Relaxed surfaces of GaSiO3 (P-31m)

Miller indices refer to the conventional cell with roughly a = 4.7 Å, c = 6.1 Å. A slab's termination, or an adsorbate's site, needn't be the most stable one. Unless it was free, the lattice is the bulk crystal's, which may come from another functional.

A (10-11) slab (6 Ga, 18 O and 6 Si atoms), relaxed in r2SCAN:
30
Lattice="4.6557 0 0 2.3279 7.2979 0 0 0 22.9469" pbc="T T F"
O 1.806 0.773 6.955
O 3.285 5.677 7.18
Ga 4.949 1.43 7.68
Si 4.567 6.631 7.694
O 5.512 5.107 7.975
O 6.159 7.271 8.112
Si 2.352 5.763 8.583
Ga 4.662 3.593 8.728
O 2.965 4.233 9.249
O 3.783 6.768 9.212
O 6.343 5.854 10.29
O 5.503 3.437 10.473
Si 2.327 4.333 10.907
Ga 4.686 6.592 10.865
O 3.176 2.85 11.39
O 3.807 5.063 11.557
Si 4.657 3.58 12.04
Ga 2.297 1.321 12.082
O 1.48 4.476 12.474
O 5.296 2.059 12.657
O 3.201 1.145 13.735
O 4.019 3.68 13.698
Ga 2.321 4.32 14.218
Si 4.632 2.15 14.364
O 0.825 0.642 14.835
O 1.472 2.806 14.972
Si 2.417 1.282 15.253
Ga 6.69 6.483 15.267
O 3.698 2.236 15.767
O 5.178 7.141 15.991

A (10-11) slab with H2O added as an adsorbate (12 Ga, 2 H, 37 O and 12 Si atoms), relaxed in r2SCAN with the first 38 atoms held:
63
Lattice="2.3279 7.2979 0 -9.3114 0 0 0 0 22.9469" pbc="T T F"
O -7.505 0.773 5.705
O -2.85 0.773 5.705
O -6.026 5.677 5.93
O -1.37 5.677 5.93
Ga -4.362 1.43 6.43
Ga 0.294 1.43 6.43
Si -4.745 6.631 6.444
Si -0.089 6.631 6.444
O -3.8 5.107 6.725
O 0.856 5.107 6.725
O -3.153 7.271 6.862
O 1.503 7.271 6.862
Si -6.96 5.763 7.333
Si -2.304 5.763 7.333
Ga -4.649 3.593 7.478
Ga 0.006 3.593 7.478
O -6.347 4.233 7.999
O -1.691 4.233 7.999
O -5.529 6.768 7.962
O -0.873 6.768 7.962
O -2.968 5.854 9.04
O 1.687 5.854 9.04
O -3.808 3.437 9.223
O 0.848 3.437 9.223
Ga -4.625 6.592 9.615
Ga 0.031 6.592 9.615
Si -6.985 4.333 9.657
Si -2.329 4.333 9.657
O -6.135 2.85 10.14
O -1.479 2.85 10.14
O -5.504 5.063 10.307
O -0.848 5.063 10.307
Ga -7.014 1.321 10.832
Ga -2.359 1.321 10.832
Si -4.654 3.58 10.79
Si 0.001 3.58 10.79
O -7.831 4.476 11.224
O -3.176 4.476 11.224
O -4.012 2.063 11.412
O 0.639 2.052 11.403
O -5.3 3.68 12.444
O -0.635 3.677 12.448
O -6.098 1.118 12.494
O -1.458 1.161 12.489
Ga -2.33 4.311 12.954
Ga -7.003 4.389 12.97
Si -0.019 2.135 13.108
Si -4.67 2.172 13.117
O -8.468 0.641 13.602
O -3.828 0.659 13.584
O -7.833 2.817 13.698
O -3.177 2.817 13.737
Si -6.903 1.327 13.982
Si -2.222 1.271 14.009
Ga -2.604 6.505 13.968
Ga -7.211 6.443 14.239
O -5.611 2.249 14.517
O -0.941 2.233 14.525
O -4.098 7.186 14.794
O 0.507 7.158 14.784
H -5.229 6.596 15.612
O -6.162 6.296 15.929
H -6.47 6.923 16.593

A (10-11) slab with H2O added as an adsorbate (12 Ga, 2 H, 37 O and 12 Si atoms), relaxed in r2SCAN with the first 38 atoms held:
63
Lattice="2.3279 7.2979 0 -9.3114 0 0 0 0 22.9469" pbc="T T F"
O -7.505 0.773 5.705
O -2.85 0.773 5.705
O -6.026 5.677 5.93
O -1.37 5.677 5.93
Ga -4.362 1.43 6.43
Ga 0.294 1.43 6.43
Si -4.745 6.631 6.444
Si -0.089 6.631 6.444
O -3.8 5.107 6.725
O 0.856 5.107 6.725
O -3.153 7.271 6.862
O 1.503 7.271 6.862
Si -6.96 5.763 7.333
Si -2.304 5.763 7.333
Ga -4.649 3.593 7.478
Ga 0.006 3.593 7.478
O -6.347 4.233 7.999
O -1.691 4.233 7.999
O -5.529 6.768 7.962
O -0.873 6.768 7.962
O -2.968 5.854 9.04
O 1.687 5.854 9.04
O -3.808 3.437 9.223
O 0.848 3.437 9.223
Ga -4.625 6.592 9.615
Ga 0.031 6.592 9.615
Si -6.985 4.333 9.657
Si -2.329 4.333 9.657
O -6.135 2.85 10.14
O -1.479 2.85 10.14
O -5.504 5.063 10.307
O -0.848 5.063 10.307
Ga -7.014 1.321 10.832
Ga -2.359 1.321 10.832
Si -4.654 3.58 10.79
Si 0.001 3.58 10.79
O -7.831 4.476 11.224
O -3.176 4.476 11.224
O 0.641 2.05 11.407
O -4.013 2.065 11.412
O -5.302 3.683 12.443
O -0.632 3.678 12.447
O -6.102 1.128 12.501
O -1.457 1.164 12.488
Ga -2.326 4.308 12.951
Ga -7.013 4.397 12.966
Si -0.019 2.134 13.113
Si -4.673 2.18 13.117
O -8.466 0.637 13.632
O -3.829 0.668 13.582
O -7.835 2.817 13.7
O -3.181 2.824 13.738
Si -6.902 1.331 13.992
Si -2.22 1.27 14.009
Ga -2.583 6.504 13.96
Ga -7.209 6.442 14.257
O -0.946 2.239 14.522
O -5.612 2.264 14.525
O -4.07 7.189 14.792
O 0.501 7.152 14.773
H -5.144 6.514 15.521
O -6.074 6.198 15.872
H -5.995 5.287 16.175

A (10-11) slab with NH3 added as an adsorbate (12 Ga, 3 H, 1 N, 36 O and 12 Si atoms), relaxed in r2SCAN with the first 38 atoms held:
64
Lattice="2.3279 7.2979 0 -9.3114 0 0 0 0 22.9469" pbc="T T F"
O -7.505 0.773 5.705
O -2.85 0.773 5.705
O -6.026 5.677 5.93
O -1.37 5.677 5.93
Ga -4.362 1.43 6.43
Ga 0.294 1.43 6.43
Si -4.745 6.631 6.444
Si -0.089 6.631 6.444
O -3.8 5.107 6.725
O 0.856 5.107 6.725
O -3.153 7.271 6.862
O 1.503 7.271 6.862
Si -6.96 5.763 7.333
Si -2.304 5.763 7.333
Ga -4.649 3.593 7.478
Ga 0.006 3.593 7.478
O -6.347 4.233 7.999
O -1.691 4.233 7.999
O -5.529 6.768 7.962
O -0.873 6.768 7.962
O -2.968 5.854 9.04
O 1.687 5.854 9.04
O -3.808 3.437 9.223
O 0.848 3.437 9.223
Ga -4.625 6.592 9.615
Ga 0.031 6.592 9.615
Si -6.985 4.333 9.657
Si -2.329 4.333 9.657
O -6.135 2.85 10.14
O -1.479 2.85 10.14
O -5.504 5.063 10.307
O -0.848 5.063 10.307
Ga -7.014 1.321 10.832
Ga -2.359 1.321 10.832
Si -4.654 3.58 10.79
Si 0.001 3.58 10.79
O -7.831 4.476 11.224
O -3.176 4.476 11.224
O 0.642 2.05 11.408
O -4.012 2.066 11.412
O -5.302 3.684 12.443
O -0.632 3.676 12.45
O -6.102 1.132 12.497
O -1.456 1.166 12.49
Ga -2.325 4.318 12.952
Ga -7.012 4.393 12.966
Si -0.017 2.133 13.116
Si -4.674 2.181 13.116
O -8.472 0.635 13.635
O -3.83 0.671 13.573
O -7.834 2.813 13.707
O -3.179 2.827 13.738
Si -6.896 1.314 13.995
Si -2.227 1.274 14.003
Ga -2.599 6.51 13.956
Ga -7.212 6.437 14.262
O -0.947 2.234 14.53
O -5.612 2.264 14.526
O -4.075 7.184 14.787
O 0.49 7.159 14.778
H -5.316 6.484 15.86
N -6.29 6.198 16.062
H -6.301 5.243 16.402
H -6.701 6.805 16.763

A (10-11) slab (12 Ga, 36 O and 12 Si atoms), relaxed in HSE06+D4 with the first 38 atoms held:
60
Lattice="2.3279 7.2979 0 -9.3114 0 0 0 0 22.9469" pbc="T T F"
O -7.505 0.773 5.705
O -2.85 0.773 5.705
O -6.026 5.677 5.93
O -1.37 5.677 5.93
Ga -4.362 1.43 6.43
Ga 0.294 1.43 6.43
Si -4.745 6.631 6.444
Si -0.089 6.631 6.444
O -3.8 5.107 6.725
O 0.856 5.107 6.725
O -3.153 7.271 6.862
O 1.503 7.271 6.862
Si -6.96 5.763 7.333
Si -2.304 5.763 7.333
Ga -4.649 3.593 7.478
Ga 0.006 3.593 7.478
O -6.347 4.233 7.999
O -1.691 4.233 7.999
O -5.529 6.768 7.962
O -0.873 6.768 7.962
O -2.968 5.854 9.04
O 1.687 5.854 9.04
O -3.808 3.437 9.223
O 0.848 3.437 9.223
Ga -4.625 6.592 9.615
Ga 0.031 6.592 9.615
Si -6.985 4.333 9.657
Si -2.329 4.333 9.657
O -6.135 2.85 10.14
O -1.479 2.85 10.14
O -5.504 5.063 10.307
O -0.848 5.063 10.307
Ga -7.014 1.321 10.832
Ga -2.359 1.321 10.832
Si -4.654 3.58 10.79
Si 0.001 3.58 10.79
O -7.831 4.476 11.224
O -3.176 4.476 11.224
O -4.013 2.062 11.396
O 0.643 2.062 11.396
O -5.285 3.677 12.438
O -0.63 3.677 12.438
O -6.098 1.143 12.465
O -1.442 1.143 12.465
Ga -6.981 4.314 12.95
Ga -2.325 4.314 12.95
Si -4.669 2.147 13.092
Si -0.013 2.147 13.092
O -8.478 0.645 13.552
O -3.822 0.645 13.552
O -7.828 2.8 13.7
O -3.172 2.8 13.7
Si -6.887 1.285 13.974
Si -2.231 1.285 13.974
Ga -2.621 6.493 13.973
Ga 2.035 6.493 13.973
O -5.605 2.234 14.489
O -0.949 2.234 14.489
O -4.128 7.147 14.707
O 0.528 7.147 14.707

A (10-11) slab with H2O added as an adsorbate (12 Ga, 2 H, 37 O and 12 Si atoms), relaxed in HSE06+D4 with the first 38 atoms held:
63
Lattice="2.3279 7.2979 0 -9.3114 0 0 0 0 22.9469" pbc="T T F"
O -7.505 0.773 5.705
O -2.85 0.773 5.705
O -6.026 5.677 5.93
O -1.37 5.677 5.93
Ga -4.362 1.43 6.43
Ga 0.294 1.43 6.43
Si -4.745 6.631 6.444
Si -0.089 6.631 6.444
O -3.8 5.107 6.725
O 0.856 5.107 6.725
O -3.153 7.271 6.862
O 1.503 7.271 6.862
Si -6.96 5.763 7.333
Si -2.304 5.763 7.333
Ga -4.649 3.593 7.478
Ga 0.006 3.593 7.478
O -6.347 4.233 7.999
O -1.691 4.233 7.999
O -5.529 6.768 7.962
O -0.873 6.768 7.962
O -2.968 5.854 9.04
O 1.687 5.854 9.04
O -3.808 3.437 9.223
O 0.848 3.437 9.223
Ga -4.625 6.592 9.615
Ga 0.031 6.592 9.615
Si -6.985 4.333 9.657
Si -2.329 4.333 9.657
O -6.135 2.85 10.14
O -1.479 2.85 10.14
O -5.504 5.063 10.307
O -0.848 5.063 10.307
Ga -7.014 1.321 10.832
Ga -2.359 1.321 10.832
Si -4.654 3.58 10.79
Si 0.001 3.58 10.79
O -7.831 4.476 11.224
O -3.176 4.476 11.224
O -4.009 2.067 11.402
O 0.641 2.056 11.391
O -5.292 3.677 12.434
O -0.629 3.675 12.438
O -6.086 1.117 12.475
O -1.446 1.163 12.47
Ga -2.321 4.309 12.937
Ga -6.994 4.384 12.953
Si -0.009 2.133 13.086
Si -4.66 2.17 13.095
O -8.459 0.645 13.566
O -3.819 0.662 13.552
O -7.823 2.813 13.676
O -3.166 2.813 13.716
Ga -2.604 6.516 13.928
Si -6.896 1.331 13.954
Si -2.215 1.278 13.981
Ga -7.209 6.455 14.196
O -5.603 2.247 14.49
O -0.932 2.23 14.498
O 0.511 7.163 14.748
O -4.096 7.193 14.759
H -5.226 6.611 15.576
O -6.156 6.307 15.885
H -6.475 6.915 16.558

A (10-11) slab with H2O added as an adsorbate (12 Ga, 2 H, 37 O and 12 Si atoms), relaxed in HSE06+D4 with the first 38 atoms held:
63
Lattice="2.3279 7.2979 0 -9.3114 0 0 0 0 22.9469" pbc="T T F"
O -7.505 0.773 5.705
O -2.85 0.773 5.705
O -6.026 5.677 5.93
O -1.37 5.677 5.93
Ga -4.362 1.43 6.43
Ga 0.294 1.43 6.43
Si -4.745 6.631 6.444
Si -0.089 6.631 6.444
O -3.8 5.107 6.725
O 0.856 5.107 6.725
O -3.153 7.271 6.862
O 1.503 7.271 6.862
Si -6.96 5.763 7.333
Si -2.304 5.763 7.333
Ga -4.649 3.593 7.478
Ga 0.006 3.593 7.478
O -6.347 4.233 7.999
O -1.691 4.233 7.999
O -5.529 6.768 7.962
O -0.873 6.768 7.962
O -2.968 5.854 9.04
O 1.687 5.854 9.04
O -3.808 3.437 9.223
O 0.848 3.437 9.223
Ga -4.625 6.592 9.615
Ga 0.031 6.592 9.615
Si -6.985 4.333 9.657
Si -2.329 4.333 9.657
O -6.135 2.85 10.14
O -1.479 2.85 10.14
O -5.504 5.063 10.307
O -0.848 5.063 10.307
Ga -7.014 1.321 10.832
Ga -2.359 1.321 10.832
Si -4.654 3.58 10.79
Si 0.001 3.58 10.79
O -7.831 4.476 11.224
O -3.176 4.476 11.224
O -4.01 2.069 11.402
O 0.644 2.053 11.395
O -5.295 3.682 12.434
O -0.625 3.675 12.437
O -6.088 1.129 12.481
O -1.444 1.167 12.468
Ga -2.316 4.307 12.934
Ga -7.004 4.391 12.947
Si -0.009 2.133 13.091
Si -4.662 2.179 13.097
O -8.457 0.64 13.594
O -3.819 0.673 13.551
O -7.824 2.812 13.679
O -3.168 2.821 13.716
Ga -2.581 6.516 13.916
Si -6.893 1.333 13.964
Si -2.213 1.278 13.98
Ga -7.207 6.452 14.211
O -0.937 2.235 14.496
O -5.604 2.262 14.499
O 0.505 7.156 14.731
O -4.068 7.192 14.752
H -5.144 6.514 15.489
O -6.068 6.196 15.829
H -5.994 5.288 16.135

A (10-11) slab with NH3 added as an adsorbate (12 Ga, 3 H, 1 N, 36 O and 12 Si atoms), relaxed in HSE06+D4 with the first 38 atoms held:
64
Lattice="2.3279 7.2979 0 -9.3114 0 0 0 0 22.9469" pbc="T T F"
O -7.505 0.773 5.705
O -2.85 0.773 5.705
O -6.026 5.677 5.93
O -1.37 5.677 5.93
Ga -4.362 1.43 6.43
Ga 0.294 1.43 6.43
Si -4.745 6.631 6.444
Si -0.089 6.631 6.444
O -3.8 5.107 6.725
O 0.856 5.107 6.725
O -3.153 7.271 6.862
O 1.503 7.271 6.862
Si -6.96 5.763 7.333
Si -2.304 5.763 7.333
Ga -4.649 3.593 7.478
Ga 0.006 3.593 7.478
O -6.347 4.233 7.999
O -1.691 4.233 7.999
O -5.529 6.768 7.962
O -0.873 6.768 7.962
O -2.968 5.854 9.04
O 1.687 5.854 9.04
O -3.808 3.437 9.223
O 0.848 3.437 9.223
Ga -4.625 6.592 9.615
Ga 0.031 6.592 9.615
Si -6.985 4.333 9.657
Si -2.329 4.333 9.657
O -6.135 2.85 10.14
O -1.479 2.85 10.14
O -5.504 5.063 10.307
O -0.848 5.063 10.307
Ga -7.014 1.321 10.832
Ga -2.359 1.321 10.832
Si -4.654 3.58 10.79
Si 0.001 3.58 10.79
O -7.831 4.476 11.224
O -3.176 4.476 11.224
O -4.009 2.07 11.401
O 0.644 2.053 11.397
O -5.294 3.682 12.433
O -0.625 3.674 12.44
O -6.089 1.131 12.477
O -1.444 1.167 12.47
Ga -2.316 4.313 12.933
Ga -7.002 4.388 12.947
Si -0.007 2.131 13.093
Si -4.663 2.179 13.095
O -3.821 0.674 13.541
O -8.462 0.639 13.596
O -7.823 2.808 13.685
O -3.167 2.822 13.717
Ga -2.599 6.521 13.914
Si -6.889 1.319 13.965
Si -2.22 1.28 13.975
Ga -7.208 6.448 14.224
O -0.937 2.231 14.503
O -5.604 2.263 14.499
O 0.494 7.164 14.742
O -4.071 7.192 14.752
H -5.302 6.501 15.811
N -6.274 6.213 16.017
H -6.282 5.259 16.355
H -6.684 6.818 16.718
